Relaxed structures: bilayer HfZrSe4

The layers stand free in vacuum.

One layer alone (1 Hf, 4 Se and 1 Zr atoms), relaxed in r2SCAN+rVV10:
6
Lattice="3.7711 0 0 0 6.5328 0 0 0 25.92" pbc="T T F"
Se 1.886 1.06 14.509
Se 0 4.362 14.503
Zr 1.886 3.255 16.067
Hf 0 6.522 16.068
Se 0 2.149 17.633
Se 1.886 5.45 17.627
